Relaxed structures from a DFT study of gaseous CoBr3; name: cobalt tribromide

They can include metastable forms and fragments. An ion may have rearranged or come apart. Learned potentials proposed many of the starting structures.

The neutral form of CoBr3 (3 Br and 1 Co atoms, quintet), relaxed in ωB97X-D3(BJ):
4
pbc="F F F"
Co 0 0.001 -0.001
Br -0.526 1.12 -1.848
Br -1.487 -0.203 1.639
Br 2.012 -0.919 0.21

The cation of CoBr3 (3 Br and 1 Co atoms, charge +1, quartet), relaxed in ωB97X-D3(BJ):
4
pbc="F F F"
Co -0.144 0.279 -0.497
Br -0.664 1.381 -2.293
Br -0.645 -0.621 1.82
Br 1.453 -1.038 0.97

The anion of CoBr3 (3 Br and 1 Co atoms, charge -1, quartet), relaxed in ωB97X-D3(BJ):
4
pbc="F F F"
Co 0.009 -0.078 -0.034
Br -1.043 0.793 -1.955
Br 2.336 0.179 0.242
Br -1.302 -0.894 1.747
